Relaxed structures: amorphous Si oxynitride with 12% N

A learned potential made each cell by melting and quenching, and set its density. DFT then relaxed only the atoms.

A cell of the glass (N6O45Si27), relaxed in r2SCAN:
78
Lattice="10.3633 0 0 0 10.3633 0 0 0 10.3633" pbc="T T T"
O 6.677 9.974 0.154
O 1.607 1.534 0.504
O 3.284 3.6 0.498
Si 3.592 5.195 0.567
Si 5.401 9.256 0.9
N 7.416 5.592 1.243
Si 5.739 6.215 1.182
O 8.814 9.098 1.167
O 5.956 7.799 1.306
Si 1.233 1.118 2.027
N 4.214 5.879 2.062
O 0.544 10.027 2.178
O 4.719 9.922 2.253
O 8.036 3.226 2.585
Si 9.617 9.119 2.574
O 0.296 2.275 2.673
Si 7.96 4.877 2.721
O 2.858 8.325 2.666
O 2.64 0.875 2.782
O 1.746 6.024 3.045
Si 3.189 6.78 3.141
O 9.984 7.646 3.216
Si 3.279 9.798 3.197
Si 9.459 3.075 3.414
N 9.602 4.867 3.373
O 8.672 10.025 3.552
Si 0.291 6.199 3.754
O 6.954 5.417 3.893
O 3.714 6.975 4.658
O 2.718 9.781 4.836
Si 8.942 0.454 4.945
N 9.075 2.189 4.884
O 0.065 10.259 5.324
O 0.669 6.16 5.355
Si 6.918 5.399 5.533
O 5.671 8.603 5.464
O 7.657 0.065 5.909
Si 4.652 7.339 5.944
Si 1.571 10.323 5.935
O 7.312 3.917 6.07
O 5.513 5.94 6.073
O 8.029 6.406 6.155
O 1.966 1.489 6.278
Si 8.714 3.113 6.303
O 2.164 4.112 6.337
O 9.903 4.159 6.553
Si 0.859 5.083 6.561
Si 6.467 9.523 6.558
Si 2.6 2.738 7.084
O 4.213 2.485 7.21
N 3.979 7.748 7.423
O 9.66 7.851 7.368
O 1.292 9.597 7.413
Si 8.18 7.234 7.529
O 8.622 2.192 7.639
O 7.122 8.458 7.612
N 5.306 10.303 7.654
O 0.986 5.727 8.033
Si 5.003 1.533 8.29
Si 0.139 8.846 8.324
Si 4.487 8.939 8.367
O 2.019 2.814 8.613
O 6.338 2.251 8.822
O 7.921 6.401 8.905
Si 7.925 2.415 9.103
O 9.313 9.688 9.082
O 0.89 7.937 9.441
Si 0.942 6.313 9.539
O 3.965 1.384 9.558
O 8.261 3.894 9.629
Si 2.716 2.342 10.005
O 4.365 9.008 9.976
Si 8.391 5.422 10.125
O 8.458 1.356 10.219
O 5.035 5.566 10.188
O 9.982 5.758 10.348
O 2.281 5.929 10.347
Si 8.317 10.089 10.336

A cell of the glass (N6O45Si27), relaxed in r2SCAN:
78
Lattice="10.3633 0 0 0 10.3633 0 0 0 10.3633" pbc="T T T"
O 6.973 3.668 0.031
N 4.465 2.836 0.152
O 9.084 7.704 0.441
O 8.987 1.925 0.626
Si 3.024 3.735 0.601
Si 9.451 9.256 0.643
Si 5.923 2.992 1.073
O 4.605 7.303 1.09
O 6.49 1.457 1.305
O 0.577 9.38 1.272
O 2.134 2.655 1.45
O 3.185 5.094 1.46
O 8.316 9.904 1.591
Si 8.03 1.129 1.662
Si 3.56 6.548 2.063
O 2.345 7.602 2.259
N 5.811 3.859 2.468
Si 1.489 8.961 2.551
Si 2.261 1.75 2.755
N 2.411 10.36 2.951
O 8.397 1.586 3.175
O 3.755 1.903 3.531
O 4.208 6.144 3.458
O 0.464 8.524 3.742
O 1.176 2.291 3.854
Si 5.98 3.527 4.003
Si 3.485 0.442 4.269
O 7.157 9.932 4.353
Si 7.652 1.1 4.517
O 6.393 2.141 4.726
O 4.662 9.814 4.696
Si 4.972 6.175 4.848
O 5.862 7.528 4.788
N 6.017 4.791 5.138
O 1.116 6.336 5.154
Si 0.534 7.878 5.219
Si 6.044 9.081 5.175
Si 1.668 2.402 5.417
O 2.386 3.885 5.491
N 2.587 0.91 5.678
O 8.591 1.216 5.812
O 9.379 8.092 5.823
O 3.75 6.131 5.926
Si 2.254 5.448 5.955
O 1.714 8.668 6.022
O 8.476 3.815 6.172
O 0.417 2.478 6.444
Si 7.195 4.804 6.431
O 7.598 6.358 6.564
Si 9.188 2.435 6.697
Si 2.462 9.911 6.733
N 6.649 8.997 6.828
Si 8.118 7.87 6.865
O 3.961 9.457 7.224
O 1.755 5.467 7.468
O 6.604 4.293 7.843
Si 5.4 9.482 8.006
O 1.535 10.223 8.019
O 3.161 1.968 8.327
O 8.918 2.101 8.264
O 8.835 7.83 8.297
O 5.493 0.616 8.746
Si 2.042 0.984 9.047
Si 1.935 5.737 9.026
O 5.335 8.389 9.181
Si 6.932 4.851 9.335
O 3.213 6.715 9.296
O 8.41 5.516 9.393
Si 4.282 1.482 9.453
O 0.54 6.436 9.475
Si 9.334 6.827 9.471
Si 9.573 1.405 9.577
O 0.777 1.767 9.602
O 5.738 5.879 9.629
O 9.417 10.145 9.627
O 2.162 4.285 9.709
Si 4.701 7.078 9.86
O 3.159 0.429 10.124

A cell of the glass (N6O45Si27), relaxed in r2SCAN:
78
Lattice="10.3633 0 0 0 10.3633 0 0 0 10.3633" pbc="T T T"
O 5.326 6.798 0.119
O 8.648 0.616 0.2
Si 8.37 4.637 0.152
O 6.984 8.807 0.509
Si 1.682 2.356 0.592
Si 8.461 9.454 0.672
O 2.03 6.407 0.954
O 7.028 4.635 1.115
Si 5.933 7.811 1.249
O 9.601 4.721 1.254
O 1.923 3.751 1.431
O 1.51 1.002 1.462
O 4.839 8.739 2.029
Si 2.036 5.215 2.13
O 8.776 9.472 2.254
O 6.596 6.86 2.401
O 9.645 7.064 2.525
Si 6.811 5.252 2.589
Si 9.643 5.438 2.711
Si 1.601 0.353 2.936
O 3.316 5.601 3.062
O 0.829 9.277 3.115
O 3.181 0.123 3.225
O 0.802 5.195 3.215
Si 9.726 8.552 3.17
O 5.59 4.572 3.417
Si 4.49 9.545 3.407
N 8.219 4.889 3.548
O 0.894 1.503 3.833
O 5.794 0.058 3.867
Si 4.292 5.069 4.267
O 6.954 2.402 4.434
O 4.086 8.502 4.571
O 9.118 8.451 4.658
Si 7.905 3.698 4.784
O 3.451 3.926 5.048
Si 6.304 1.048 5.06
O 9.369 3.078 5.119
Si 0.218 1.995 5.213
N 4.884 6.159 5.511
O 10.036 0.633 5.88
Si 4.051 7.621 5.915
O 4.97 1.271 5.957
O 7.096 4.465 5.996
O 7.409 0.417 6.066
O 1.371 2.667 6.082
Si 8.895 7.793 6.115
O 7.472 7.033 6.215
Si 2.538 3.726 6.403
Si 6.363 5.856 6.444
O 10.147 6.797 6.414
N 2.475 7.739 6.733
O 1.815 5.13 6.788
Si 8.812 0.251 6.856
Si 1.238 6.605 7.137
O 4.745 8.408 7.207
O 8.937 9.017 7.206
Si 4.193 1.357 7.353
O 3.183 0.081 7.598
N 3.489 2.948 7.575
Si 3.277 8.84 7.866
O 5.88 5.819 7.994
O 8.984 1.223 8.13
O 5.112 1.57 8.708
N 0.865 6.814 8.85
O 3.389 5.934 9.057
Si 4.178 2.861 9.162
Si 4.984 5.7 9.33
O 2.92 8.428 9.42
N 8.507 5.962 9.523
Si 9.679 7.041 9.528
Si 9.209 1.821 9.623
O 8.355 3.175 9.801
O 4.982 4.126 9.76
Si 2.318 6.914 9.782
O 0.389 2.274 9.956
O 3.077 2.266 10.168
O 9.534 8.5 10.206

A cell of the glass (N6O45Si27), relaxed in r2SCAN:
78
Lattice="10.3633 0 0 0 10.3633 0 0 0 10.3633" pbc="T T T"
O 9.048 4.244 0.541
N 3.233 7.193 0.507
O 5.04 0.018 0.868
Si 2.036 8.38 0.901
O 4.662 5.277 1.306
O 0.589 7.784 1.408
O 2.378 3.551 1.918
Si 4.137 6.722 1.961
O 8.101 7.96 1.993
O 8.991 2 2.086
Si 8.914 3.655 2.062
O 2.832 9.199 2.074
Si 4.412 9.603 2.233
Si 3.743 4.361 2.343
N 5.227 8.03 2.383
Si 9.695 8.15 2.398
O 7.455 4.152 2.579
O 9.92 9.768 2.613
O 4.819 3.352 2.98
Si 6.838 8.166 3.036
Si 9.755 0.945 3.114
Si 1.284 3.269 3.142
N 10.188 4.26 3.112
O 0.847 1.699 3.246
N 3.333 5.806 3.277
O 6.946 9.756 3.418
Si 6.299 3.599 3.589
O 9.758 7.06 3.613
O 4.334 0.027 3.7
O 6.733 2.109 3.958
Si 9.99 5.589 4.301
O 2.206 3.688 4.417
O 7 7.203 4.353
Si 7.141 0.639 4.46
N 8.87 0.77 4.612
Si 2.545 5.276 4.747
O 6.165 4.727 4.755
O 1.053 5.845 5.044
Si 4.445 0.087 5.35
Si 7.116 5.921 5.355
N 8.71 5.237 5.48
O 6.04 0.384 5.651
O 0.829 0.965 6.094
Si 9.587 1.228 6.082
O 3.38 5.318 6.132
O 4.134 9.033 6.101
O 3.427 1.112 6.152
O 9.674 2.842 6.174
Si 8.693 3.965 6.732
O 6.684 6.237 6.909
Si 2.064 1.619 6.968
O 7.291 3.14 7.026
O 8.613 0.519 7.209
O 2.307 3.207 7.229
Si 3.456 4.338 7.442
O 4.897 3.638 7.474
Si 3.549 8.957 7.62
O 1.965 9.352 7.557
O 7.668 8.38 7.91
O 3.381 7.46 8.116
Si 6.175 3.064 8.241
O 9.208 4.39 8.216
Si 6.944 6.978 8.359
Si 8.332 9.787 8.403
O 1.559 1.195 8.503
O 4.547 9.766 8.664
Si 1.112 10.012 8.779
O 3.403 5.123 8.881
O 9.884 9.639 8.929
O 5.628 1.735 9.022
O 5.554 6.9 9.226
O 6.868 3.941 9.423
O 8.009 6.287 9.383
Si 3.925 6.602 9.357
Si 8.305 4.702 9.538
O 7.193 10.212 9.514
Si 5.582 0.228 9.648
O 1.771 9.479 10.134

A cell of the glass (N6O45Si27), relaxed in r2SCAN:
78
Lattice="10.3633 0 0 0 10.3633 0 0 0 10.3633" pbc="T T T"
O 0.403 9.19 0.006
N 0.538 5.228 0.092
O 5.789 3.418 0.2
O 7.405 0.308 0.387
O 9.058 7.119 0.669
O 4.054 6.294 0.794
O 8.068 4.617 0.855
N 2.059 0.863 1.017
Si 9.397 5.552 1.045
O 2.607 8.468 1.162
Si 1.458 9.589 1.166
Si 6.812 3.734 1.447
Si 1.308 4.911 1.572
O 1.944 3.438 1.694
Si 7.254 0.67 1.942
Si 3.294 7.201 1.913
O 7.221 2.286 2.058
Si 1.798 1.97 2.383
O 5.878 10.302 2.413
N 10.187 5.125 2.513
O 0.628 9.476 2.548
N 2.112 6.128 2.571
O 6.207 4.562 2.723
O 8.498 0.12 2.833
O 4.479 7.902 2.767
O 0.28 1.649 2.907
Si 10.045 0.187 3.306
Si 5.068 9.28 3.376
Si 0.836 5.791 3.739
N 2.716 2.147 3.87
O 3.876 4.546 3.884
O 3.767 10.047 3.962
Si 5.452 4.807 4.143
O 0.228 7.063 4.512
O 6.084 8.875 4.553
Si 2.759 3.699 4.702
O 5.541 6.306 4.718
Si 3.544 1.006 4.85
O 7.961 7.049 4.823
O 10.25 10.184 4.853
N 1.27 4.55 4.956
Si 6.475 7.487 5.263
O 5.963 3.874 5.392
O 4.985 1.509 5.461
Si 9.366 6.973 5.582
O 2.676 0.737 6.191
O 3.447 3.442 6.171
Si 5.005 2.915 6.296
O 9.474 5.512 6.281
Si 0.16 9.516 6.298
Si 0.324 4.434 6.469
O 9.472 8.304 6.481
O 1.61 8.903 6.738
O 6.372 7.737 6.859
O 10.061 2.988 6.959
O 4.185 9.157 7.182
O 10.35 0.365 7.316
Si 2.769 9.91 7.285
O 1.185 4.966 7.734
O 5.389 2.823 7.874
Si 5.525 8.634 7.916
Si 10.007 1.744 8.04
O 6.356 9.946 8.425
O 8.52 1.355 8.656
O 2.615 0.169 8.783
O 10.347 7.132 8.752
O 4.492 4.983 8.946
Si 1.078 5.965 8.995
O 2.529 6.685 9.101
O 5.052 7.618 9.098
O 8.559 8.992 9.148
Si 7.727 0.012 9.209
O 0.792 2.018 9.176
Si 4.775 3.426 9.281
Si 4.06 6.418 9.544
O 3.418 2.58 9.628
Si 2.237 1.452 9.73
Si 9.68 8.102 9.861

A cell of the glass (N6O45Si27), relaxed in r2SCAN:
78
Lattice="10.3633 0 0 0 10.3633 0 0 0 10.3633" pbc="T T T"
O 2.351 10.243 0.001
Si 8.613 0.06 0.216
O 1.353 4.399 0.371
Si 1.048 5.924 0.85
Si 3.473 0.687 0.857
O 9.819 6.061 1.101
O 7.85 9.236 1.104
Si 8.36 5.422 1.292
O 5.166 5.953 1.263
N 8.541 1.083 1.643
O 4.275 9.905 1.647
O 2.839 1.875 1.803
O 8.524 3.872 1.836
O 1.876 6.216 2.229
O 7.507 6.3 2.368
Si 9.096 2.472 2.467
O 0.348 2.499 2.557
Si 5.902 6.417 2.624
Si 7.911 10.084 2.552
Si 1.892 2.455 3.019
O 5.421 7.906 3.018
Si 5.042 9.477 2.994
O 6.417 10.322 3.12
O 2.228 3.973 3.55
Si 1.669 5.506 3.702
O 5.524 5.385 3.816
O 0.043 5.573 3.857
O 8.738 9.486 3.851
O 8.572 2.193 4.004
O 2.12 1.388 4.22
O 4.07 9.865 4.211
O 7.851 5.471 4.913
O 2.352 6.286 5.002
Si 3.291 0.639 5.051
Si 6.369 4.856 5.099
Si 9.401 5.831 5.101
Si 9.355 9.043 5.315
N 6.51 3.213 5.385
O 9.413 7.422 5.433
O 0.483 9.667 5.446
O 4.27 1.804 5.546
Si 7.853 2.182 5.452
O 9.99 4.731 6.145
N 6.859 0.976 6.352
Si 5.596 2.13 6.38
O 5.568 5.295 6.421
O 2.775 10.244 6.37
Si 2.567 6.779 6.574
O 8.709 9.628 6.71
N 9.017 2.153 6.777
Si 1.37 9.609 6.819
O 4.118 7.243 6.893
Si 9.504 3.706 7.318
N 1.503 7.988 7.278
Si 8.192 0.668 7.4
Si 5.414 6.443 7.52
O 1.914 5.7 7.65
O 6.99 6.904 7.805
O 5.189 2.561 7.88
O 8.204 4.491 7.925
O 0.865 0.139 8.081
O 0.333 3.706 8.391
Si 0.912 6.812 8.411
O 9.633 6.61 8.49
Si 8.115 5.971 8.606
O 2.91 3.14 9.045
O 4.945 5.99 8.994
O 8.088 0.513 9.057
Si 4.463 2.729 9.305
Si 1.382 3.314 9.539
Si 0.973 0.342 9.683
O 1.396 6.918 9.97
O 0.783 1.902 10.061
O 4.487 1.355 10.155
O 5.311 3.772 10.2
Si 5.734 5.33 10.248
N 7.459 5.609 10.177
O 10.118 9.88 10.336
